Relaxed structures: F-43m ZnTe(100) on R-3m LaCuO2(01-12)

6 cells of ZnTe(100) on 5 of LaCuO2(01-12), with [010] along [01-1-1]; the film is strained by +5.0% and −0.5% in the plane and −2.4% along its normal. The learned potential PET-MAD placed the film on the substrate, for up to three pairs of terminations. DFT then relaxed up to 6 Å on each side of the interface, with the rest of the substrate held and the rest of the film rigid, and the same atoms of each slab alone.

The interface (30 Cu, 30 La, 60 O, 36 Te and 36 Zn atoms), relaxed in r2SCAN+rVV10:
192
Lattice="0 6.0539 0 -19.1595 0 0 0 0 48" pbc="T T F"
O -19.156 4.649 7.023
O -15.324 4.649 7.023
O -11.492 4.649 7.023
O -7.66 4.649 7.023
O -3.828 4.649 7.023
La -17.24 5.849 7.507
La -13.408 5.849 7.507
La -9.576 5.849 7.507
La -5.744 5.849 7.507
La -1.912 5.849 7.507
Cu -19.153 2.964 7.598
Cu -15.321 2.964 7.598
Cu -11.489 2.964 7.598
Cu -7.657 2.964 7.598
Cu -3.825 2.964 7.598
O -19.154 1.242 8.102
O -15.322 1.242 8.102
O -11.491 1.242 8.102
O -7.659 1.242 8.102
O -3.827 1.242 8.102
O -17.238 5.856 9.857
O -13.407 5.856 9.857
O -9.575 5.856 9.857
O -5.743 5.856 9.857
O -1.911 5.856 9.857
La -15.327 1.182 10.501
La -11.495 1.182 10.501
La -7.663 1.182 10.501
La -3.832 1.182 10.501
La 0 1.182 10.501
Cu -17.239 4.185 10.526
Cu -13.408 4.185 10.526
Cu -9.576 4.185 10.526
Cu -5.744 4.185 10.526
Cu -1.912 4.185 10.526
O -17.243 2.508 11.171
O -13.411 2.508 11.171
O -9.579 2.508 11.171
O -5.747 2.508 11.171
O -1.915 2.508 11.171
O -15.328 1.064 12.935
O -11.496 1.064 12.935
O -7.664 1.064 12.935
O -3.832 1.064 12.935
O 0 1.064 12.935
La -17.244 2.416 13.592
La -13.412 2.416 13.592
La -9.58 2.416 13.592
La -5.748 2.416 13.592
La -1.916 2.416 13.592
Cu -15.328 5.443 13.592
Cu -11.496 5.443 13.592
Cu -7.664 5.443 13.592
Cu -3.832 5.443 13.592
Cu 0 5.443 13.592
O -15.328 3.768 14.25
O -11.496 3.768 14.25
O -7.664 3.768 14.25
O -3.832 3.768 14.25
O 0 3.768 14.25
O -17.244 2.276 16.024
O -13.412 2.276 16.024
O -9.58 2.276 16.024
O -5.748 2.276 16.024
O -1.916 2.276 16.024
Cu -17.244 0.602 16.681
Cu -13.412 0.602 16.681
Cu -9.58 0.602 16.681
Cu -5.748 0.602 16.681
Cu -1.916 0.602 16.681
La -15.328 3.629 16.681
La -11.496 3.629 16.681
La -7.664 3.629 16.681
La -3.832 3.629 16.681
La 0 3.629 16.681
O -17.244 4.981 17.339
O -13.412 4.981 17.339
O -9.58 4.981 17.339
O -5.748 4.981 17.339
O -1.916 4.981 17.339
O -19.119 3.547 19.148
O -11.503 3.537 19.138
O -7.682 3.523 19.126
O -3.827 3.538 19.107
O -15.356 3.587 19.134
La -9.575 4.949 19.746
Cu -3.832 1.888 19.803
La -13.421 4.916 19.769
La -5.758 4.903 19.752
La -1.921 4.897 19.751
La -17.235 5.001 19.753
Cu -19.148 1.893 19.86
Cu -11.509 1.885 19.858
Cu -7.666 1.876 19.857
Cu -15.331 1.957 19.878
O -3.838 0.208 20.435
O -11.538 0.186 20.485
O -7.636 0.181 20.488
O -0.015 0.196 20.491
O -15.299 0.293 20.543
O -9.572 4.622 22.134
O -5.718 4.711 22.141
O -1.993 4.68 22.141
O -13.517 4.716 22.172
O -17.122 4.826 22.18
Cu -9.597 2.876 22.407
Cu -1.939 2.95 22.585
Cu -5.772 2.995 22.635
Cu -17.238 3.103 22.599
La -3.811 0.06 22.797
O -9.585 1.165 22.766
Cu -13.394 3.011 22.752
La -11.443 5.917 22.841
La -15.299 0.12 22.903
La -7.711 5.964 22.885
La -0.081 5.956 22.865
O -1.864 1.257 23.098
O -17.449 1.454 23.24
O -5.846 1.351 23.393
O -13.234 1.368 23.541
Zn -17.816 2.301 25.016
Zn -12.296 2.087 25.127
Zn -5.497 2.152 25.147
Te -0.467 3.933 25.819
Te -7.041 4.02 25.924
Te -10.225 0.797 25.987
Te -13.507 4.136 25.974
Te -3.632 0.73 26.133
Te -16.27 0.702 26.224
Zn -8.621 2.433 27.43
Zn -2.086 2.434 27.454
Zn -18.132 5.37 27.518
Zn -14.879 2.48 27.587
Zn -11.774 5.411 27.556
Zn -5.393 5.397 27.555
Te -13.325 0.906 29.042
Te -7.001 0.919 28.964
Te -0.546 0.886 28.974
Te -16.539 3.907 29.042
Te -10.157 3.906 28.999
Te -3.733 3.888 28.981
Zn -18.126 2.398 30.48
Zn -11.74 2.398 30.48
Zn -5.353 2.398 30.48
Zn -14.933 5.425 30.48
Zn -8.546 5.425 30.48
Zn -2.16 5.425 30.48
Te -16.53 0.885 31.966
Te -10.143 0.885 31.966
Te -3.757 0.885 31.966
Te -13.336 3.912 31.966
Te -6.95 3.912 31.966
Te -0.563 3.912 31.966
Zn -14.933 2.398 33.451
Zn -8.546 2.398 33.451
Zn -2.16 2.398 33.451
Zn -18.126 5.425 33.451
Zn -11.74 5.425 33.451
Zn -5.353 5.425 33.451
Te -13.336 0.885 34.937
Te -6.95 0.885 34.937
Te -0.563 0.885 34.937
Te -16.53 3.912 34.937
Te -10.143 3.912 34.937
Te -3.757 3.912 34.937
Zn -18.126 2.398 36.422
Zn -11.74 2.398 36.422
Zn -5.353 2.398 36.422
Zn -14.933 5.425 36.422
Zn -8.546 5.425 36.422
Zn -2.16 5.425 36.422
Te -16.521 0.876 37.91
Te -10.135 0.876 37.91
Te -3.748 0.876 37.91
Te -13.342 3.924 37.909
Te -6.956 3.924 37.909
Te -0.569 3.924 37.909
Zn -14.932 2.4 39.41
Zn -8.546 2.4 39.41
Zn -2.159 2.4 39.41
Zn -18.128 5.427 39.416
Zn -11.741 5.427 39.416
Zn -5.355 5.427 39.416
Te -13.167 1.067 40.971
Te -6.78 1.067 40.971
Te -0.394 1.067 40.971
Te -16.694 3.739 40.971
Te -10.308 3.739 40.971
Te -3.921 3.739 40.971
Zn -14.937 5.436 41.011
Zn -8.55 5.436 41.011
Zn -2.164 5.436 41.011

The strained slab of F-43m ZnTe(100) alone (36 Te and 36 Zn atoms), relaxed in r2SCAN+rVV10:
72
Lattice="0 6.0539 0 -19.1595 0 0 0 0 28.8" pbc="T T F"
Zn -18.135 2.411 6.844
Zn -11.748 2.411 6.846
Zn -5.361 2.41 6.846
Te -16.369 0.721 6.88
Te -9.982 0.721 6.882
Te -3.595 0.72 6.882
Te -13.509 4.106 6.886
Te -7.121 4.106 6.886
Te -0.735 4.107 6.884
Zn -14.939 2.411 8.433
Zn -8.552 2.411 8.433
Zn -2.165 2.412 8.432
Zn -18.129 5.438 8.442
Zn -11.743 5.438 8.442
Zn -5.356 5.438 8.442
Te -13.334 0.909 9.945
Te -6.947 0.908 9.945
Te -0.561 0.909 9.945
Te -16.539 3.914 9.946
Te -10.152 3.914 9.945
Te -3.766 3.914 9.946
Zn -18.13 2.411 11.425
Zn -11.744 2.411 11.425
Zn -5.357 2.411 11.425
Zn -14.937 5.438 11.425
Zn -8.55 5.438 11.425
Zn -2.164 5.438 11.425
Te -16.533 0.897 12.911
Te -10.147 0.897 12.911
Te -3.76 0.897 12.911
Te -13.34 3.924 12.911
Te -6.954 3.924 12.911
Te -0.567 3.924 12.911
Zn -14.937 2.411 14.396
Zn -8.55 2.411 14.396
Zn -2.164 2.411 14.396
Zn -18.13 5.438 14.396
Zn -11.744 5.438 14.396
Zn -5.357 5.438 14.396
Te -13.34 0.897 15.882
Te -6.954 0.897 15.882
Te -0.567 0.897 15.882
Te -16.533 3.924 15.882
Te -10.147 3.924 15.882
Te -3.76 3.924 15.882
Zn -18.13 2.411 17.367
Zn -11.744 2.411 17.367
Zn -5.357 2.411 17.367
Zn -14.937 5.438 17.367
Zn -8.55 5.438 17.367
Zn -2.164 5.438 17.367
Te -16.525 0.888 18.855
Te -10.138 0.888 18.855
Te -3.752 0.888 18.855
Te -13.346 3.936 18.854
Te -6.96 3.936 18.854
Te -0.573 3.936 18.854
Zn -14.936 2.412 20.355
Zn -8.549 2.412 20.355
Zn -2.163 2.412 20.355
Zn -18.131 5.439 20.361
Zn -11.745 5.439 20.361
Zn -5.359 5.439 20.361
Te -13.17 1.08 21.916
Te -6.784 1.08 21.916
Te -0.397 1.08 21.916
Te -16.698 3.751 21.916
Te -10.311 3.751 21.916
Te -3.925 3.751 21.916
Zn -14.941 5.449 21.956
Zn -8.554 5.449 21.956
Zn -2.168 5.449 21.956

The interface (30 Cu, 30 La, 60 O, 36 Te and 36 Zn atoms), relaxed in r2SCAN+rVV10:
192
Lattice="0 6.0539 0 -19.1595 0 0 0 0 50.4" pbc="T T F"
O -19.156 4.649 6.828
O -15.324 4.649 6.828
O -11.492 4.649 6.828
O -7.66 4.649 6.828
O -3.828 4.649 6.828
La -17.24 5.849 7.312
La -13.408 5.849 7.312
La -9.576 5.849 7.312
La -5.744 5.849 7.312
La -1.912 5.849 7.312
Cu -19.153 2.964 7.403
Cu -15.321 2.964 7.403
Cu -11.489 2.964 7.403
Cu -7.657 2.964 7.403
Cu -3.825 2.964 7.403
O -19.154 1.242 7.907
O -15.322 1.242 7.907
O -11.491 1.242 7.907
O -7.659 1.242 7.907
O -3.827 1.242 7.907
O -17.238 5.856 9.661
O -13.407 5.856 9.661
O -9.575 5.856 9.661
O -5.743 5.856 9.661
O -1.911 5.856 9.661
La -15.327 1.182 10.305
La -11.495 1.182 10.305
La -7.663 1.182 10.305
La -3.832 1.182 10.305
La 0 1.182 10.305
Cu -17.239 4.185 10.331
Cu -13.408 4.185 10.331
Cu -9.576 4.185 10.331
Cu -5.744 4.185 10.331
Cu -1.912 4.185 10.331
O -17.243 2.508 10.976
O -13.411 2.508 10.976
O -9.579 2.508 10.976
O -5.747 2.508 10.976
O -1.915 2.508 10.976
O -15.328 1.064 12.739
O -11.496 1.064 12.739
O -7.664 1.064 12.739
O -3.832 1.064 12.739
O 0 1.064 12.739
La -17.244 2.416 13.397
La -13.412 2.416 13.397
La -9.58 2.416 13.397
La -5.748 2.416 13.397
La -1.916 2.416 13.397
Cu -15.328 5.443 13.397
Cu -11.496 5.443 13.397
Cu -7.664 5.443 13.397
Cu -3.832 5.443 13.397
Cu 0 5.443 13.397
O -15.328 3.768 14.054
O -11.496 3.768 14.054
O -7.664 3.768 14.054
O -3.832 3.768 14.054
O 0 3.768 14.054
O -17.244 2.276 15.828
O -13.412 2.276 15.828
O -9.58 2.276 15.828
O -5.748 2.276 15.828
O -1.916 2.276 15.828
Cu -17.244 0.602 16.486
Cu -13.412 0.602 16.486
Cu -9.58 0.602 16.486
Cu -5.748 0.602 16.486
Cu -1.916 0.602 16.486
La -15.328 3.629 16.486
La -11.496 3.629 16.486
La -7.664 3.629 16.486
La -3.832 3.629 16.486
La 0 3.629 16.486
O -17.244 4.981 17.143
O -13.412 4.981 17.143
O -9.58 4.981 17.143
O -5.748 4.981 17.143
O -1.916 4.981 17.143
O -19.157 3.514 18.93
O -15.336 3.514 18.923
O -11.483 3.506 18.933
O -7.678 3.517 18.927
O -3.827 3.497 18.925
Cu -11.499 1.85 19.622
Cu -3.833 1.835 19.592
Cu -15.323 1.853 19.588
Cu -7.661 1.861 19.609
Cu -0.005 1.86 19.619
La -13.41 4.827 19.606
La -5.747 4.827 19.597
La -17.242 4.88 19.571
La -9.584 4.901 19.565
La -1.919 4.853 19.588
O -15.306 0.185 20.244
O -11.524 0.177 20.281
O -7.635 0.19 20.263
O -3.842 0.166 20.251
O -0.013 0.188 20.276
O -17.236 4.732 21.95
O -9.558 4.71 21.934
O -13.44 4.705 22.032
O -5.751 4.711 22.017
O -1.916 4.701 21.991
Cu -17.241 3.03 22.53
Cu -9.579 3.002 22.482
La -19.153 0.066 22.626
La -7.655 0.102 22.611
La -3.843 0.128 22.623
La -15.328 0.159 22.605
Cu -13.413 3.003 22.601
Cu -5.755 3.01 22.595
Cu -1.916 3 22.567
La -11.505 0.065 22.653
O -9.589 1.306 23.032
O -17.276 1.342 23.105
O -1.893 1.301 23.126
O -13.39 1.315 23.191
O -5.759 1.329 23.2
Te -16.117 3.919 25.192
Te -3.176 3.883 25.194
Te -9.773 4.037 25.154
Zn -17.52 3.169 27.121
Zn -4.717 3.213 27.067
Zn -15.197 5.319 27.081
Zn -8.883 5.331 27.131
Zn -2.419 5.36 27.084
Zn -11.053 3.223 27.153
Te -13.091 4.298 28.401
Te -6.72 4.298 28.373
Te -0.326 4.303 28.417
Te -16.302 1.228 28.459
Te -3.544 1.236 28.451
Te -9.916 1.257 28.496
Zn -14.647 2.739 29.918
Zn -1.885 2.729 29.921
Zn -8.249 2.752 29.929
Zn -5.131 5.77 29.936
Zn -17.889 5.78 29.953
Zn -11.515 5.775 29.95
Te -13.082 1.232 31.417
Te -6.696 1.232 31.417
Te -0.309 1.232 31.417
Te -16.276 4.259 31.417
Te -9.889 4.259 31.417
Te -3.503 4.259 31.417
Zn -17.872 2.745 32.903
Zn -11.486 2.745 32.903
Zn -5.099 2.745 32.903
Zn -14.679 5.772 32.903
Zn -8.293 5.772 32.903
Zn -1.906 5.772 32.903
Te -16.276 1.232 34.388
Te -9.889 1.232 34.388
Te -3.503 1.232 34.388
Te -13.082 4.259 34.388
Te -6.696 4.259 34.388
Te -0.309 4.259 34.388
Zn -14.679 2.745 35.874
Zn -8.293 2.745 35.874
Zn -1.906 2.745 35.874
Zn -17.872 5.772 35.874
Zn -11.486 5.772 35.874
Zn -5.099 5.772 35.874
Te -13.082 1.232 37.359
Te -6.696 1.232 37.359
Te -0.309 1.232 37.359
Te -16.276 4.259 37.359
Te -9.889 4.259 37.359
Te -3.503 4.259 37.359
Zn -17.852 2.756 38.835
Zn -11.465 2.756 38.835
Zn -5.079 2.756 38.835
Zn -14.701 5.763 38.836
Zn -8.315 5.763 38.836
Zn -1.929 5.763 38.836
Te -13.08 4.26 40.314
Te -6.694 4.26 40.314
Te -0.307 4.26 40.314
Te -16.272 1.239 40.366
Te -9.885 1.239 40.366
Te -3.499 1.239 40.366
Zn -18.297 0.148 41.678
Zn -11.911 0.148 41.678
Zn -5.524 0.148 41.678
Zn -14.25 2.333 41.686
Zn -7.864 2.333 41.686
Zn -1.477 2.333 41.686
Te -13.095 1.222 43.592
Te -6.708 1.222 43.592
Te -0.322 1.222 43.592

The strained slab of F-43m ZnTe(100) alone (36 Te and 36 Zn atoms), relaxed in r2SCAN+rVV10:
72
Lattice="0 6.0539 0 -19.1595 0 0 0 0 32" pbc="T T F"
Te -16.29 4.299 6.787
Te -9.905 4.297 6.787
Te -3.517 4.298 6.789
Zn -17.452 3.2 8.691
Zn -11.067 3.199 8.691
Zn -4.68 3.2 8.693
Zn -15.12 5.391 8.69
Zn -8.734 5.389 8.69
Zn -2.347 5.39 8.691
Te -13.095 4.294 10.017
Te -6.708 4.294 10.018
Te -0.321 4.294 10.018
Te -16.287 1.268 10.08
Te -9.901 1.267 10.08
Te -3.514 1.267 10.081
Zn -11.523 5.813 11.55
Zn -14.664 2.773 11.55
Zn -8.279 2.772 11.55
Zn -1.891 2.773 11.55
Zn -17.909 5.814 11.55
Zn -5.136 5.813 11.55
Te -13.093 1.266 13.031
Te -6.707 1.266 13.031
Te -0.32 1.266 13.031
Te -16.287 4.293 13.031
Te -9.9 4.293 13.031
Te -3.514 4.293 13.031
Zn -17.883 2.78 14.517
Zn -11.497 2.78 14.517
Zn -5.11 2.78 14.517
Zn -14.69 5.807 14.517
Zn -8.303 5.807 14.517
Zn -1.917 5.807 14.517
Te -16.287 1.266 16.002
Te -9.9 1.266 16.002
Te -3.514 1.266 16.002
Te -13.093 4.293 16.002
Te -6.707 4.293 16.002
Te -0.32 4.293 16.002
Zn -14.69 2.78 17.488
Zn -8.303 2.78 17.488
Zn -1.917 2.78 17.488
Zn -17.883 5.807 17.488
Zn -11.497 5.807 17.488
Zn -5.11 5.807 17.488
Te -13.093 1.266 18.973
Te -6.707 1.266 18.973
Te -0.32 1.266 18.973
Te -16.287 4.293 18.973
Te -9.9 4.293 18.973
Te -3.514 4.293 18.973
Zn -17.863 2.79 20.449
Zn -11.476 2.79 20.449
Zn -5.09 2.79 20.449
Zn -14.713 5.797 20.45
Zn -8.326 5.797 20.45
Zn -1.94 5.797 20.45
Te -13.091 4.295 21.928
Te -6.705 4.295 21.928
Te -0.318 4.295 21.928
Te -16.283 1.273 21.98
Te -9.896 1.273 21.98
Te -3.51 1.273 21.98
Zn -18.308 0.183 23.292
Zn -11.922 0.183 23.292
Zn -5.535 0.183 23.292
Zn -14.261 2.367 23.3
Zn -7.875 2.367 23.3
Zn -1.488 2.367 23.3
Te -13.106 1.257 25.206
Te -6.719 1.257 25.206
Te -0.333 1.257 25.206
